Relaxed surfaces of YWN2 (P-1)

Miller indices refer to the conventional cell with roughly a = 6.5 Å, b = 6.5 Å, c = 5.6 Å, alpha = 73.0°, beta = 73.0°, gamma = 60.0°. A slab's termination, or an adsorbate's site, needn't be the most stable one. Unless it was free, the lattice is the bulk crystal's, which may come from another functional.

A (111) slab (24 N, 12 W and 12 Y atoms), relaxed in r2SCAN with the first 16 atoms held:
48
Lattice="6.3864 0 0 -3.143 6.4945 0 0 0 27.0362" pbc="T T F"
N 3.179 1.889 12.207
W -1.388 3.326 12.344
N 0.028 4.947 12.346
Y 1.591 0.084 12.375
Y 4.785 0.084 12.375
N 0.012 1.715 12.404
W 1.428 3.336 12.406
N 3.247 4.772 12.542
W -0.087 4.804 14.478
N -1.609 3.342 14.567
N 1.633 3.451 14.571
Y 0.01 1.665 14.653
Y 3.203 1.665 14.653
N 1.63 6.375 14.736
N -1.514 6.483 14.74
W 3.351 5.021 14.829
N 3.189 1.666 7.63
Y -1.564 3.273 7.731
Y 1.649 3.391 7.664
N 0.021 5.13 7.712
N 0.062 1.536 7.811
N 3.244 5.181 7.846
W 1.772 0.174 8.077
W 4.668 0.169 8.094
W 3.098 1.594 9.91
W 0.144 1.599 9.974
N 1.637 3.146 10.042
N 1.607 0.008 10.078
N 4.8 0.135 10.082
N 4.826 3.03 10.084
Y 0.053 4.818 10.095
Y 3.234 4.787 10.187
N -0.115 1.715 16.939
Y 1.541 3.389 16.891
Y -1.656 3.471 16.865
N -0.031 5.178 16.886
W 1.352 0.089 17.007
N 3.113 1.6 16.956
W 4.794 0.14 17.103
N 3.072 5.077 17.059
W -0.214 1.554 18.935
W 3.318 1.556 18.928
N 1.505 0.216 19.207
N 1.522 3.054 19.186
N 4.753 3.09 19.287
Y -0.055 4.959 19.273
N 4.753 0.051 19.385
Y 3.127 4.822 19.37

A (111) slab (24 N, 12 W and 12 Y atoms), relaxed in r2SCAN with the first 16 atoms held:
48
Lattice="6.3864 0 0 -3.143 6.4945 0 0 0 27.0362" pbc="T T F"
N 3.179 1.889 12.207
W -1.388 3.326 12.344
N 0.028 4.947 12.346
Y 1.591 0.084 12.375
Y 4.785 0.084 12.375
N 0.012 1.715 12.404
W 1.428 3.336 12.406
N 3.247 4.772 12.542
W -0.087 4.804 14.478
N -1.609 3.342 14.567
N 1.633 3.451 14.571
Y 0.01 1.665 14.653
Y 3.203 1.665 14.653
N 1.63 6.375 14.736
N -1.514 6.483 14.74
W 3.351 5.021 14.829
N -0.059 5.154 7.649
N 3.151 1.724 7.652
Y 1.631 3.467 7.659
Y -1.557 3.306 7.769
N 3.17 5.269 7.836
N 0.077 1.622 8.006
W 4.545 0.153 8.074
W 1.731 0.254 8.101
W 3.083 1.679 9.936
N 1.567 0.139 10.087
N 4.839 0.299 10.077
N 4.802 3.151 10.128
N 1.653 3.284 10.066
Y 0.071 4.948 10.061
Y 3.227 4.904 10.143
W 0.161 1.82 10.232
N -0.124 1.708 16.933
Y 1.528 3.384 16.895
Y -1.657 3.477 16.855
N -0.039 5.177 16.894
W 1.336 0.079 17.005
N 3.105 1.6 16.967
W 4.786 0.134 17.102
N 3.061 5.067 17.057
W -0.219 1.54 18.934
W 3.313 1.539 18.929
N 1.507 0.211 19.215
N 1.512 3.047 19.184
N 4.74 3.072 19.281
Y -0.06 4.95 19.277
N 4.747 0.037 19.389
Y 3.121 4.811 19.366
